Relaxed structures from a DFT study of Nb2B3 (Cmcm)

They can include metastable forms and reference structures, such as a clean host or a free molecule. Learned potentials proposed many of the starting structures, and made any amorphous part.

A crystal (Nb2B3), relaxed in rev-vdW-DF2:
{"group": "Cmcm", "cell": {"a": 3.31, "b": 19.484, "c": 3.126}, "sites": [["B", "4c", 0, 0.0229, 0.25], ["B", "4c", 0, 0.1156, 0.25], ["B", "4c", 0, 0.1651, 0.75], ["Nb", "4c", 0, 0.2973, 0.75], ["Nb", "4c", 0, 0.4311, 0.25]]}
